Relaxed crystal structures

Fe3GeO6 (P1), relaxed in r2SCAN+U:
{"group": "P1", "cell": {"a": 5.032, "b": 5.052, "c": 5.371, "alpha": 116.45, "beta": 90.91, "gamma": 119.71}, "sites": [["Fe", "1a", 0, 0, 0], ["Fe", "1a", 0.2163, 0.4307, 0.6307], ["Fe", "1a", 0.4899, 0.9773, 0.4832], ["Ge", "1a", 0.7016, 0.4018, 0.099], ["O", "1a", 0.0782, 0.8604, 0.2924], ["O", "1a", 0.3137, 0.9395, 0.8232], ["O", "1a", 0.4311, 0.509, 0.2923], ["O", "1a", 0.6178, 0.5161, 0.8165], ["O", "1a", 0.7941, 0.2202, 0.3017], ["O", "1a", 0.8874, 0.2031, 0.8176]]}

Fe5Ge3O12 (P1), relaxed in r2SCAN+U:
{"group": "P1", "cell": {"a": 9.996, "b": 5.014, "c": 5.5, "alpha": 116.97, "beta": 91.17, "gamma": 119.84}, "sites": [["Fe", "1a", 0, 0, 0], ["Ge", "1a", 0.5006, 0.0076, 0.0211], ["Fe", "1a", 0.097, 0.4119, 0.6194], ["Fe", "1a", 0.6035, 0.4226, 0.6385], ["Fe", "1a", 0.2425, 0.9672, 0.4752], ["Fe", "1a", 0.7505, 0.9901, 0.4801], ["Ge", "1a", 0.3491, 0.3905, 0.0963], ["Ge", "1a", 0.8471, 0.4015, 0.098], ["O", "1a", 0.0331, 0.8768, 0.3053], ["O", "1a", 0.5325, 0.8657, 0.2774], ["O", "1a", 0.1509, 0.9067, 0.8209], ["O", "1a", 0.6431, 0.9306, 0.8386], ["O", "1a", 0.216, 0.4795, 0.2954], ["O", "1a", 0.7069, 0.4889, 0.286], ["O", "1a", 0.3083, 0.5285, 0.8265], ["O", "1a", 0.8059, 0.5088, 0.8211], ["O", "1a", 0.4065, 0.2154, 0.2877], ["O", "1a", 0.9047, 0.2353, 0.2936], ["O", "1a", 0.4467, 0.1918, 0.8338], ["O", "1a", 0.9539, 0.2189, 0.8249]]}

Fe2GeO5 (P1), relaxed in r2SCAN+U:
{"group": "P1", "cell": {"a": 5.635, "b": 4.97, "c": 6.991, "alpha": 91.03, "beta": 109.25, "gamma": 62.96}, "sites": [["Fe", "1a", 0, 0, 0], ["Fe", "1a", 0.2806, 0.3532, 0.2276], ["Fe", "1a", 0.7211, 0.6424, 0.7739], ["Fe", "1a", 0.7316, 0.628, 0.2677], ["Ge", "1a", 0.0056, -0.0094, 0.497], ["Ge", "1a", 0.2524, 0.3695, 0.7204], ["O", "1a", 0.0068, 0.802, 0.2577], ["O", "1a", 0.0149, 0.1856, 0.7394], ["O", "1a", 0.8331, 0.4256, 0.0479], ["O", "1a", 0.171, 0.5627, 0.9403], ["O", "1a", 0.1849, 0.2248, 0.4621], ["O", "1a", 0.8565, 0.7369, 0.557], ["O", "1a", 0.3762, 0.9587, 0.1536], ["O", "1a", 0.6044, 0.0505, 0.8415], ["O", "1a", 0.6488, 0.3198, 0.3549], ["O", "1a", 0.361, 0.6436, 0.6467]]}

Fe5Nb2O12 (P1), relaxed in r2SCAN+U:
{"group": "P1", "cell": {"a": 10.254, "b": 5.064, "c": 5.595, "alpha": 89.3, "beta": 62.5, "gamma": 119.75}, "sites": [["Fe", "1a", 0, 0, 0], ["Fe", "1a", 0.7867, 0.7777, 0.6221], ["Fe", "1a", 0.2745, 0.7759, 0.63], ["Fe", "1a", -0.0138, 0.4861, 0.4873], ["Fe", "1a", 0.4859, 0.4975, 0.5273], ["Nb", "1a", 0.3057, 0.313, 0.1239], ["Nb", "1a", 0.7586, 0.2643, 0.1133], ["O", "1a", 0.8849, 0.5652, 0.2953], ["O", "1a", 0.3763, 0.5603, 0.3394], ["O", "1a", 0.047, 0.1959, 0.303], ["O", "1a", 0.5354, 0.1978, 0.348], ["O", "1a", 0.212, 0.8958, 0.3435], ["O", "1a", 0.73, 0.8988, 0.3063], ["O", "1a", 0.2294, 0.0614, 0.8272], ["O", "1a", 0.753, 0.1129, 0.8092], ["O", "1a", 0.3604, 0.6478, 0.8218], ["O", "1a", 0.8876, 0.6936, 0.8339], ["O", "1a", 0.5315, 0.4158, 0.8264], ["O", "1a", 0.0404, 0.3795, 0.8128]]}
